Relaxed structures: Si0.3125Ge0.6875/Si0.75Ge0.25 on Si(001)

Each layer is strained to the substrate's lattice, and an alloy is one quasirandom cell.

A superlattice of the two layers (Ge45Si51), relaxed in r2SCAN:
96
Lattice="7.682 0 0 0 7.682 0 0 0 33.5885" pbc="T T T"
Ge 3.837 3.835 0.648
Ge 3.799 0.006 0.668
Si 0.006 3.853 0.674
Si 0.036 7.669 0.706
Si 1.904 0.011 2.098
Ge 5.775 0.001 2.077
Ge 1.898 3.83 2.093
Ge 5.785 3.838 2.086
Ge 1.933 1.892 3.542
Ge 5.746 1.915 3.549
Ge 1.916 5.789 3.5
Ge 5.764 5.765 3.531
Ge 0 1.89 4.999
Si 3.838 1.916 4.957
Ge 0.01 5.793 4.975
Ge 3.829 5.763 4.961
Ge 3.836 0.028 6.388
Ge 3.832 3.81 6.385
Ge 0.008 3.852 6.404
Si 0.005 7.671 6.408
Ge 1.893 0.003 7.841
Ge 5.761 3.865 7.842
Ge 5.789 7.657 7.816
Ge 1.92 3.837 7.867
Si 1.937 5.767 9.249
Si 1.885 1.914 9.256
Ge 5.802 1.911 9.261
Si 5.746 5.771 9.253
Ge 3.813 1.91 10.627
Si 3.839 5.774 10.603
Si 0.031 1.916 10.678
Ge 0.003 5.765 10.654
Si 0.006 3.817 12.038
Ge 3.838 3.875 12.025
Si 0.026 0.023 12.058
Ge 3.814 7.649 12.057
Ge 5.787 0.006 13.46
Ge 1.897 3.845 13.461
Ge 5.788 3.835 13.455
Si 1.896 7.679 13.452
Ge 1.942 1.887 14.883
Ge 5.738 1.921 14.929
Ge 1.899 5.796 14.88
Ge 5.781 5.761 14.903
Ge 0.016 1.911 16.348
Si 3.823 1.913 16.332
Ge 3.833 5.769 16.321
Ge 0.008 5.772 16.374
Si 3.837 0.021 17.716
Si 0.037 3.833 17.737
Si 3.803 3.821 17.688
Si 0.003 0.01 17.776
Si 1.94 0.001 19.105
Si 5.742 0.023 19.09
Si 1.934 3.84 19.107
Ge 5.749 3.816 19.065
Si 1.954 1.918 20.458
Si 5.726 1.903 20.471
Si 1.934 5.764 20.472
Ge 5.749 5.779 20.495
Ge 0 1.912 21.818
Si 0.031 5.769 21.844
Si 3.839 1.937 21.851
Si 3.81 5.744 21.878
Si 3.818 3.834 23.231
Ge 0.025 3.86 23.246
Ge 3.84 0.006 23.258
Ge 0.002 7.663 23.275
Si 1.949 3.817 24.635
Si 1.926 0.024 24.657
Ge 5.731 3.845 24.654
Si 5.757 7.679 24.676
Si 1.927 1.922 26.015
Si 5.757 1.901 26.041
Ge 1.93 5.76 26.021
Si 5.753 5.782 26.049
Si 0.011 1.92 27.377
Si 3.832 1.914 27.394
Si 3.858 5.769 27.42
Si 7.666 5.764 27.404
Si 0.021 3.834 28.736
Si 3.821 3.839 28.746
Si 0.006 0.009 28.753
Si 3.836 0.004 28.771
Si 5.768 0.025 30.107
Si 1.916 3.846 30.118
Ge 5.766 3.816 30.12
Si 1.915 7.678 30.127
Si 1.934 1.922 31.467
Si 5.748 1.889 31.505
Si 1.909 5.76 31.494
Ge 5.775 5.796 31.527
Si 3.83 1.913 32.837
Ge 0.011 1.912 32.883
Si 0.036 5.77 32.919
Si 3.807 5.768 32.86
